Relaxed crystal structures

Co2Ga (Pnma), relaxed in r2SCAN:
{"group": "Pnma", "cell": {"a": 5.107, "b": 3.682, "c": 7.61}, "sites": [["Co", "4c", 0.0926, 0.25, 0.2429], ["Co", "4c", 0.1405, 0.25, 0.5766], ["Ga", "4c", 0.1537, 0.25, 0.9056]]}

CoGe (Pm-3m), relaxed in r2SCAN:
{"group": "Pm-3m", "cell": {"a": 2.897}, "sites": [["Co", "1a", 0, 0, 0], ["Ge", "1b", 0.5, 0.5, 0.5]]}
